Relaxed point defects in Rb4SiO4 (P42/nmc)

Each is one defect in a periodic cell, named by the atoms that it adds and removes. Nearby atoms may have rearranged, and its site needn't be the most stable one. Unless it was free, the lattice is the bulk crystal's, which may come from another functional.

F in place of one O atom (FO23Rb24Si6, charge +1), loosely relaxed in r2SCAN:
54
Lattice="0 7.6145 5.9806 7.6145 0 5.9806 7.6145 7.6145 -5.9806" pbc="T T T"
O 7.085 9.526 -2.445
Rb 9.517 7.869 -2.19
Si 5.724 9.511 -1.498
Rb 7.351 5.685 -0.774
Rb 4.105 5.759 -0.824
Rb 7.326 13.287 -0.738
O 5.72 8.143 -0.56
O 13.378 8.17 -0.555
O 5.614 3.254 -0.534
F 1.905 4.38 0.549
O 9.523 7.073 0.548
O 9.534 11.962 0.554
Rb 11.17 9.494 0.744
Rb 3.544 1.816 0.846
Rb 7.888 9.517 0.791
Si 9.515 5.721 1.499
Si 9.521 13.328 1.496
Rb 5.757 4.083 2.202
Rb 13.299 7.327 2.227
Rb 5.713 7.354 2.192
Rb 5.72 11.676 2.227
Rb 13.282 11.68 2.211
O 3.266 5.664 2.386
O 8.157 13.33 2.435
O 10.882 13.346 2.44
O 8.159 5.734 2.454
O 10.872 5.712 2.453
O 7.105 1.899 3.514
O 4.303 9.485 3.534
O 11.977 9.514 3.536
O 4.38 1.948 3.564
O 7.03 9.51 3.579
Rb 9.51 3.542 3.707
Rb 9.528 7.931 3.699
Rb 1.888 3.514 3.828
Rb 9.527 11.162 3.757
Rb 1.904 7.905 3.865
Si 5.76 1.923 4.486
Si 5.65 9.507 4.498
Rb 7.315 5.775 5.148
Rb 4.088 5.675 5.219
Rb 11.694 13.323 5.22
O 5.8 3.281 5.435
O 13.333 10.865 5.439
O 5.656 8.148 5.457
O 9.512 7.024 6.449
O 1.9 7.063 6.514
O 9.506 11.96 6.554
Rb 7.872 9.528 6.699
Rb 11.147 9.539 6.725
Rb 7.879 1.837 6.802
Si 9.519 5.822 7.521
Rb 5.726 7.328 8.252
O 8.161 5.663 8.372

F in place of one O atom (FO23Rb24Si6, charge -1), loosely relaxed in r2SCAN:
54
Lattice="0 7.6145 5.9806 7.6145 0 5.9806 7.6145 7.6145 -5.9806" pbc="T T T"
O 7.08 9.5 -2.35
Rb 9.49 7.897 -2.264
Si 5.704 9.529 -1.44
Rb 7.48 13.422 -0.876
Rb 7.194 5.755 -0.788
Rb 3.843 5.374 -0.62
O 5.69 8.198 -0.457
O 13.417 8.15 -0.515
O 5.755 3.244 -0.407
F 1.935 3.44 -0.244
O 9.482 4.489 0.442
O 9.484 7.202 0.382
O 9.532 11.983 0.534
Rb 11.121 9.525 0.797
Rb 7.871 9.554 0.813
Rb 3.696 1.888 1.042
Si 9.493 5.877 1.351
Si 9.523 13.265 1.581
Rb 5.722 11.726 2.148
O 3.27 5.533 2.2
Rb 5.809 4.162 2.276
O 8.141 5.886 2.305
O 10.87 5.874 2.272
Rb 13.285 7.336 2.298
Rb 5.665 7.387 2.323
Rb 13.241 11.698 2.29
O 8.152 13.218 2.508
O 10.882 13.228 2.524
Rb 9.511 3.539 3.116
O 6.986 2.02 3.535
O 4.428 9.718 3.51
O 11.977 9.505 3.57
O 7.112 9.574 3.622
O 4.288 1.888 3.703
Rb 1.898 3.589 3.67
Rb 9.518 7.878 3.764
Rb 9.519 11.121 3.86
Rb 2.039 8.452 4.513
Si 5.722 9.584 4.521
Si 5.698 1.925 4.56
Rb 4.082 5.747 5.171
Rb 11.759 13.379 5.206
Rb 7.555 5.348 5.331
O 5.625 8.168 5.391
O 13.312 10.923 5.434
O 5.665 3.242 5.559
O 9.491 6.988 6.318
O 1.913 7.075 6.738
Rb 7.907 9.425 6.7
Rb 11.131 9.389 6.738
Rb 7.789 1.898 6.966
Si 9.479 6.464 7.921
O 8.119 5.454 8.12
Rb 5.872 7.333 8.252

F in place of one O atom (FO23Rb24Si6, atomic moments summing to 0.6 μB), loosely relaxed in r2SCAN:
54
Lattice="0 7.6145 5.9806 7.6145 0 5.9806 7.6145 7.6145 -5.9806" pbc="T T T"
O 7.094 9.523 -2.356
Rb 9.499 7.89 -2.233
Si 5.716 9.54 -1.446
Rb 7.225 5.754 -0.787
Rb 7.416 13.366 -0.783
Rb 3.864 5.412 -0.705
O 13.412 8.14 -0.539
O 5.697 8.196 -0.48
O 5.692 3.247 -0.444
F 1.916 3.516 -0.171
O 9.477 7.188 0.446
O 9.47 4.469 0.472
O 9.558 11.983 0.528
Rb 11.146 9.513 0.774
Rb 7.89 9.57 0.814
Rb 3.647 1.866 1.01
Si 9.489 5.849 1.396
Si 9.542 13.277 1.562
Rb 5.726 11.719 2.186
Rb 5.789 4.138 2.256
O 3.268 5.661 2.318
O 10.864 5.834 2.324
Rb 13.262 7.336 2.3
Rb 5.726 7.386 2.276
Rb 13.262 11.686 2.273
O 8.147 5.844 2.367
O 8.163 13.245 2.477
O 10.896 13.25 2.512
Rb 9.498 3.501 3.171
O 7.011 1.963 3.497
O 4.393 9.648 3.494
O 11.987 9.525 3.565
O 7.09 9.565 3.624
O 4.308 1.916 3.677
Rb 1.898 3.577 3.717
Rb 9.528 7.912 3.743
Rb 9.514 11.139 3.842
Rb 2.013 8.327 4.396
Si 5.723 1.913 4.535
Si 5.691 9.561 4.511
Rb 4.132 5.713 5.215
Rb 11.729 13.371 5.228
Rb 7.541 5.398 5.285
O 5.612 8.159 5.401
O 13.32 10.923 5.448
O 5.732 3.242 5.521
O 9.505 7.038 6.346
O 1.938 7.074 6.694
Rb 7.872 9.462 6.674
Rb 11.144 9.466 6.713
Rb 7.804 1.836 6.943
Si 9.497 6.402 7.841
O 8.128 5.601 8.243
Rb 5.764 7.334 8.243
